Relaxed structures: In0.0625Ga0.9375As/Al0.3125Ga0.6875As on GaAs(001)

Each layer is strained to the substrate's lattice, and an alloy is one quasirandom cell.

A superlattice of the two layers (Al9As48Ga37In2), relaxed in r2SCAN:
96
Lattice="7.9917 0 0 0 7.9917 0 0 0 34.0865" pbc="T T T"
In 0.001 0.004 0.725
Ga 3.994 0 0.741
Ga 0.002 3.997 0.728
Ga 3.994 3.996 0.739
As 2.085 0 2.24
As 5.906 0.001 2.238
As 1.996 3.998 2.16
As 5.997 3.997 2.157
Ga 2.012 2.015 3.606
Ga 5.98 2.015 3.605
Ga 2.011 5.979 3.607
Ga 5.98 5.978 3.605
As 0 1.999 5.007
As 3.996 2.012 5.028
As 0 5.994 5.007
As 3.996 5.981 5.028
Ga 0 0 6.428
Ga 3.996 0.001 6.43
Ga 0 3.996 6.427
Ga 3.996 3.996 6.429
As 2.011 3.996 7.83
As 5.981 3.996 7.83
As 1.999 0 7.85
As 5.993 0 7.85
Ga 2.014 2.012 9.252
Ga 5.978 2.012 9.252
Ga 2.014 5.98 9.252
Ga 5.978 5.981 9.252
As 0 2.084 10.619
As 0 5.907 10.619
As 3.996 1.996 10.7
As 3.996 5.996 10.7
In 0 0 12.135
Ga 3.996 0 12.131
Ga 0 3.996 12.116
Ga 3.996 3.996 12.12
As 1.999 3.995 13.541
As 5.993 3.996 13.542
As 2.093 0 13.638
As 5.899 0 13.639
Ga 2.019 2.022 14.998
Ga 5.974 2.022 14.998
Ga 2.019 5.97 14.996
Ga 5.974 5.97 14.998
As 0 2.001 16.393
As 3.996 2.019 16.436
As 0.002 5.99 16.391
As 3.995 5.971 16.434
Al -0.001 3.998 17.809
Al 0 7.99 17.804
Al 3.996 7.99 17.821
Ga 3.996 3.997 17.859
As 1.994 0 19.225
As 5.998 0.002 19.225
As 1.985 3.995 19.243
As 6.008 3.993 19.243
Al 5.996 1.993 20.648
Ga 1.996 5.996 20.649
Ga 5.996 5.996 20.647
Ga 1.996 1.995 20.653
As 3.998 1.997 22.058
As 7.989 1.996 22.062
As -0.001 5.995 22.061
As 3.997 5.995 22.057
Ga 0.002 3.997 23.471
Ga 3.994 3.997 23.471
Ga 0.002 7.99 23.472
Ga 3.994 7.99 23.471
As 1.997 0.002 24.882
As 5.995 -0.001 24.88
As 1.997 3.994 24.886
As 5.995 3.996 24.884
Al 1.993 1.996 26.296
Ga 5.995 1.996 26.294
Ga 1.995 5.995 26.29
Ga 5.996 5.995 26.294
As 0.001 1.994 27.718
As 3.993 1.984 27.701
As 0.001 5.997 27.717
As 3.994 6.006 27.7
Ga 3.996 3.997 29.085
Al 7.988 3.997 29.123
Al 3.999 7.991 29.134
Al 7.989 7.99 29.138
As 2.001 0 30.55
As 2.018 3.995 30.51
As 5.971 3.992 30.512
As 5.991 0 30.554
Ga 2.022 2.017 31.95
Al 5.971 2.015 31.947
Ga 2.021 5.974 31.946
Ga 5.971 5.972 31.947
As 7.99 2.096 33.303
As 0.001 5.902 33.307
As 3.998 1.998 33.402
As 3.995 5.993 33.402
